Relaxed surfaces of LiC (Cmce)

Miller indices refer to the conventional cell with roughly a = 5.3 Å, b = 6.0 Å, c = 5.8 Å. A slab's termination, or an adsorbate's site, needn't be the most stable one. Unless it was free, the lattice is the bulk crystal's, which may come from another functional.

A (111) slab (16 C and 16 Li atoms), relaxed in r2SCAN:
32
Lattice="4.0285 0 0 0.5038 7.0644 0 0 0 25.9994" pbc="T T F"
Li 2.755 1.21 7.199
Li 0.436 4.446 7.608
C 0.899 2.065 7.651
C 3.155 6.253 7.97
C 2.38 5.282 8.099
C 4.111 2.415 8.53
Li 0.542 0.026 8.663
Li 2.23 3.321 9.102
Li 2.798 5.994 10.313
Li 3.998 2.189 10.736
C 0.879 6.932 10.86
C 2.638 4.025 11.304
C 1.884 3.035 11.415
C 3.654 0.121 11.827
Li 0.526 4.871 11.98
Li 1.736 1.055 12.373
Li 2.292 3.748 13.627
Li 4.006 6.996 14.02
C 0.374 4.682 14.172
C 2.145 1.768 14.585
C 1.39 0.778 14.695
C 3.653 4.936 15.14
Li 4.059 2.614 15.264
Li 1.734 5.873 15.686
Li 1.798 1.482 16.897
Li 3.486 4.777 17.337
C 3.946 2.388 17.469
C 2.152 6.586 17.901
C 1.377 5.614 18.029
C 3.13 2.738 18.348
Li 3.592 0.357 18.391
Li 1.273 3.593 18.8

A (221) slab (24 C and 24 Li atoms), relaxed in r2SCAN with the first 19 atoms held:
48
Lattice="4.0285 0 0 0.5038 12.3165 0 0 0 25.4018" pbc="T T F"
Li 2.24 2.595 10.811
Li 0.477 8.753 10.811
C 3.144 10.673 10.861
C 2.396 9.747 11.241
Li 2.796 5.509 11.292
Li 1.034 11.667 11.292
C 0.878 6.558 11.562
C 4.158 7.055 12.43
Li 4.002 1.946 12.701
Li 2.24 8.105 12.701
C 2.64 3.866 12.751
C 1.892 2.941 13.132
Li 0.53 4.86 13.182
Li 2.796 11.019 13.182
C 0.878 12.068 13.452
C 3.654 0.249 14.321
Li 1.736 1.298 14.591
Li 4.002 7.456 14.591
C 2.64 9.376 14.642
Li 0.893 10 7.121
C 3.655 11.838 7.239
C 2.806 10.931 7.38
Li 0.996 0.363 7.522
Li 3.249 6.845 7.655
C 1.384 7.768 7.876
C 0.574 8.339 8.637
Li 2.717 9.382 8.917
C 3.157 5.127 8.968
Li 0.438 3.337 9.112
Li 2.808 0 9.38
C 2.384 4.229 9.361
Li 1.042 6.128 9.402
C 0.871 1.097 9.61
C 0.144 1.55 10.521
Li 2.298 4.189 15.051
C 1.927 8.452 15.09
Li 0.534 10.393 15.085
C 0.417 5.232 15.348
C 3.633 5.781 16.124
Li 1.768 6.678 16.341
Li 3.48 0.707 16.494
C 2.145 2.601 16.527
Li 4.084 3.515 16.805
C 1.36 1.706 16.908
Li 2.37 9.919 16.896
C 0.444 10.742 17.247
C 3.635 11.367 17.932
Li 1.77 12.274 18.221

A (110) slab (12 C and 12 Li atoms), relaxed in r2SCAN:
24
Lattice="4.0285 0 0 0 5.8249 0 0 0 24.7124" pbc="T T F"
C 2.661 3.283 7.212
Li 0.506 4.183 7.204
Li 3.924 1.568 7.736
C 1.821 2.484 7.68
C 0.356 5.485 8.98
Li 2.292 4.393 9.109
Li 1.726 1.461 9.616
C 3.652 0.376 9.697
C 2.131 3.311 11.033
Li 0.02 4.385 11.112
Li 3.496 1.468 11.605
C 1.383 2.549 11.682
C 3.904 5.462 13.03
Li 1.791 4.38 13.108
Li 1.239 1.473 13.6
C 3.156 0.398 13.68
C 1.635 3.288 15.016
Li 3.562 4.374 15.097
Li 2.995 1.48 15.603
C 0.903 2.572 15.732
Li 1.363 4.48 16.977
C 3.466 5.397 17.032
C 2.626 0.37 17.501
Li 0.752 1.271 17.509

A (101) slab (24 C and 24 Li atoms), relaxed in r2SCAN:
48
Lattice="6.043 0 0 0 7.8949 0 0 0 24.3973" pbc="T T F"
C 5.598 3.64 7.224
C 0.445 7.588 7.224
Li 0.934 1.961 7.397
Li 4.241 2.08 7.369
Li 5.109 5.909 7.397
Li 1.802 6.027 7.369
C 5.444 0.333 7.472
C 0.599 4.281 7.472
C 2.514 1.906 8.915
C 3.529 5.854 8.915
Li 4.165 0.185 9.224
Li 1.878 4.133 9.224
Li 1.164 0.159 9.266
Li 4.879 4.106 9.266
C 3.473 2.41 9.536
C 2.569 6.358 9.536
C 5.546 0.075 10.961
C 0.497 4.022 10.961
Li 1.881 2.338 11.216
Li 4.89 2.32 11.222
Li 1.153 6.267 11.222
Li 4.162 6.285 11.216
C 0.506 0.635 11.453
C 5.537 4.583 11.453
C 3.527 2.214 12.945
C 2.515 6.162 12.945
Li 1.869 0.53 13.175
Li 4.902 0.512 13.182
Li 1.141 4.459 13.182
Li 4.174 4.477 13.175
C 2.524 2.775 13.436
C 3.519 6.722 13.436
C 0.452 0.439 14.861
C 5.591 4.386 14.861
Li 4.186 2.691 15.132
Li 1.857 6.638 15.132
Li 1.144 2.664 15.173
Li 4.899 6.612 15.173
C 5.535 0.943 15.483
C 0.508 4.891 15.483
C 2.423 2.516 16.926
C 3.62 6.464 16.926
Li 1.219 0.77 17.028
Li 3.956 0.888 17.001
Li 4.824 4.717 17.028
Li 2.087 4.835 17.001
C 3.466 3.157 17.174
C 2.577 7.104 17.174
